Relaxed surfaces of AlY2Cr2F15 (R-3c)

Miller indices refer to the conventional cell with roughly a = 5.3 Å, c = 71.1 Å. A slab's termination, or an adsorbate's site, needn't be the most stable one. Unless it was free, the lattice is the bulk crystal's, which may come from another functional.

A (1 0 -1 10) slab (4 Al, 8 Cr, 60 F and 8 Y atoms), relaxed in r2SCAN with the first 10 atoms held:
80
Lattice="5.2409 0 0 0 27.7413 0 0 0 23.3072" pbc="T T F"
F 4.659 1.35 11.454
F 4.655 6.956 11.484
F 3.203 15.221 11.454
F 3.206 20.826 11.484
F 3.186 9.667 11.654
F 4.675 23.538 11.654
F 4.655 12.379 11.823
F 3.206 26.25 11.823
F 3.203 4.114 11.853
F 4.659 17.984 11.853
F 0.425 12.586 7.642
F 1.976 26.365 7.599
F 0.642 18.305 7.704
F 1.884 4.41 7.754
F 1.365 22.434 8.581
F 4.388 0.109 9.145
F 3.349 19.714 9.085
F 4.327 24.705 9.131
F 4.214 2.584 9.189
F 4.412 5.611 9.184
F 3.427 14.079 9.195
F 3.768 16.551 9.196
F 3.745 8.193 9.344
F 4.162 10.745 9.35
Y 2.826 26.29 9.369
Y 2.743 4.221 9.523
Y 5.151 12.717 9.543
Y 5.058 18.34 9.489
F 4.074 22.18 9.468
Cr 0.047 7.121 9.817
Cr 2.455 21.221 9.845
Al 0.091 1.386 9.882
F 1.114 8.696 9.922
Cr 2.715 9.751 9.883
F 1.703 11.302 9.853
F 1.12 14.487 9.935
Al 2.568 15.491 9.898
Cr 0.265 23.374 9.857
F 1.459 0.271 9.977
F 1.255 2.701 10.07
F 1.578 6.072 10.102
F 1.492 16.887 10.075
F 0.964 20.091 10.165
F 1.431 24.834 10.168
F 1.52 22.471 10.946
F 1.1 10.734 12.361
F 1.189 8.372 13.139
F 1.657 13.114 13.142
F 1.365 2.764 13.238
F 1.129 16.318 13.231
F 1.043 27.134 13.205
F 1.162 5.194 13.329
Al 2.53 4.078 13.425
Cr 2.355 9.831 13.45
Al 0.052 17.714 13.41
F 1.501 18.718 13.373
Cr 5.146 23.454 13.424
F 1.506 24.509 13.385
Cr 0.166 11.984 13.462
F 0.918 21.903 13.454
Cr 2.573 26.085 13.491
Y 5.118 1.243 13.784
F 3.787 11.025 13.84
Y 2.803 14.865 13.817
Y 2.71 20.488 13.764
Y 5.035 6.915 13.938
F 3.699 22.46 13.957
F 4.117 25.012 13.963
F 3.647 2.88 14.118
F 4.094 16.654 14.112
F 4.434 19.126 14.112
F 3.45 27.595 14.123
F 3.474 5.355 14.163
F 3.534 8.501 14.176
F 4.512 13.491 14.222
F 1.256 10.771 14.726
F 0.736 1.053 15.553
F 1.977 14.901 15.602
F 0.645 6.841 15.707
F 2.196 20.62 15.665

A (1 0 -1 10) slab with CO added as an adsorbate (4 Al, 1 C, 8 Cr, 60 F, 1 O and 8 Y atoms), relaxed in r2SCAN with the first 45 atoms held:
82
Lattice="5.2409 0 0 0 27.7413 0 0 0 23.3072" pbc="T T F"
F 1.976 26.365 6.349
F 0.425 12.586 6.392
F 1.884 4.41 6.504
F 0.642 18.305 6.454
F 1.365 22.434 7.331
F 3.349 19.714 7.835
F 4.388 0.109 7.895
F 4.214 2.584 7.939
F 4.412 5.611 7.934
F 3.427 14.079 7.945
F 3.768 16.551 7.946
F 4.327 24.705 7.881
F 3.745 8.193 8.094
F 4.162 10.745 8.1
Y 2.826 26.29 8.119
Y 5.058 18.34 8.239
F 4.074 22.18 8.218
Y 2.743 4.221 8.273
Y 5.151 12.717 8.293
Al 0.091 1.386 8.632
Cr 0.047 7.121 8.567
Cr 2.715 9.751 8.633
F 1.703 11.302 8.603
Al 2.568 15.491 8.648
Cr 2.455 21.221 8.595
Cr 0.265 23.374 8.607
F 1.459 0.271 8.727
F 1.114 8.696 8.672
F 1.12 14.487 8.685
F 1.255 2.701 8.82
F 1.492 16.887 8.825
F 1.578 6.072 8.852
F 0.964 20.091 8.915
F 1.431 24.834 8.918
F 1.52 22.471 9.696
F 4.659 1.35 10.204
F 4.655 6.956 10.234
F 3.203 15.221 10.204
F 3.206 20.826 10.234
F 3.186 9.667 10.404
F 4.675 23.538 10.404
F 3.203 4.114 10.603
F 4.655 12.379 10.573
F 4.659 17.984 10.603
F 3.206 26.25 10.573
F 1.727 0.408 11.221
F 1.612 8.054 11.463
F 1.032 10.718 11.769
F 1.396 13.367 11.892
F 0.839 25.547 11.851
F 1.442 5.266 12.081
F 1.121 19.287 12.118
Cr 2.486 9.529 12.227
Al 5.076 18.083 12.238
Cr 4.986 24.004 12.163
Cr 2.417 26.644 12.173
Al 2.852 4.233 12.273
Cr 5.191 12.198 12.32
F 1.101 16.827 12.324
F 1.273 22.949 12.309
Y 0.206 1.344 12.365
Y 2.559 15.16 12.539
Y 2.473 21.001 12.469
F 1.726 2.916 12.711
F 3.643 11.075 12.744
F 3.83 0.022 12.761
F 4.145 3.064 12.754
F 3.913 8.437 12.768
F 4.211 13.735 12.812
F 4 19.367 12.792
F 4.042 22.522 12.77
F 3.503 25.11 12.798
F 3.806 5.535 12.902
Y 0.312 7.014 12.9
F 3.964 16.86 12.895
F 1.304 27.539 13.546
F 1.496 9.05 13.723
C 0.638 12.013 14.345
F 1.834 14.685 14.333
F 1.903 20.941 14.361
F 0.889 6.328 14.67
O 0.976 11.894 15.404

A (1 0 -1 10) slab (4 Al, 8 Cr, 60 F and 8 Y atoms), relaxed in r2SCAN with the first 45 atoms held:
80
Lattice="5.2409 0 0 0 27.7413 0 0 0 23.3072" pbc="T T F"
F 1.976 26.365 6.349
F 0.425 12.586 6.392
F 1.884 4.41 6.504
F 0.642 18.305 6.454
F 1.365 22.434 7.331
F 3.349 19.714 7.835
F 4.388 0.109 7.895
F 4.214 2.584 7.939
F 4.412 5.611 7.934
F 3.427 14.079 7.945
F 3.768 16.551 7.946
F 4.327 24.705 7.881
F 3.745 8.193 8.094
F 4.162 10.745 8.1
Y 2.826 26.29 8.119
Y 5.058 18.34 8.239
F 4.074 22.18 8.218
Y 2.743 4.221 8.273
Y 5.151 12.717 8.293
Al 0.091 1.386 8.632
Cr 0.047 7.121 8.567
Cr 2.715 9.751 8.633
F 1.703 11.302 8.603
Al 2.568 15.491 8.648
Cr 2.455 21.221 8.595
Cr 0.265 23.374 8.607
F 1.459 0.271 8.727
F 1.114 8.696 8.672
F 1.12 14.487 8.685
F 1.255 2.701 8.82
F 1.492 16.887 8.825
F 1.578 6.072 8.852
F 0.964 20.091 8.915
F 1.431 24.834 8.918
F 1.52 22.471 9.696
F 4.659 1.35 10.204
F 4.655 6.956 10.234
F 3.203 15.221 10.204
F 3.206 20.826 10.234
F 3.186 9.667 10.404
F 4.675 23.538 10.404
F 3.203 4.114 10.603
F 4.655 12.379 10.573
F 4.659 17.984 10.603
F 3.206 26.25 10.573
F 1.728 0.404 11.224
F 1.599 8.038 11.443
F 0.84 25.547 11.845
F 1.027 10.717 11.861
F 1.43 5.244 12.058
F 1.351 13.357 12.057
F 1.124 19.3 12.125
Cr 2.481 9.482 12.239
Al 5.095 18.084 12.232
Cr 4.995 24 12.164
Cr 2.417 26.638 12.174
Al 2.845 4.22 12.272
Cr 5.128 12.177 12.3
F 1.135 16.837 12.252
F 1.289 22.953 12.304
Y 0.204 1.334 12.368
Y 2.488 21.002 12.477
Y 2.568 15.186 12.597
F 1.725 2.904 12.716
F 4.144 3.055 12.748
F 3.92 8.4 12.739
F 3.83 0.014 12.766
F 3.659 11.025 12.76
F 4.001 19.354 12.789
F 4.064 22.515 12.777
F 3.505 25.101 12.793
F 3.788 5.526 12.908
Y 0.322 6.978 12.913
F 4.152 13.659 12.884
F 4.017 16.845 12.904
F 1.303 27.529 13.548
F 1.512 8.937 13.723
F 1.848 14.959 14.415
F 1.909 20.957 14.364
F 0.897 6.234 14.659
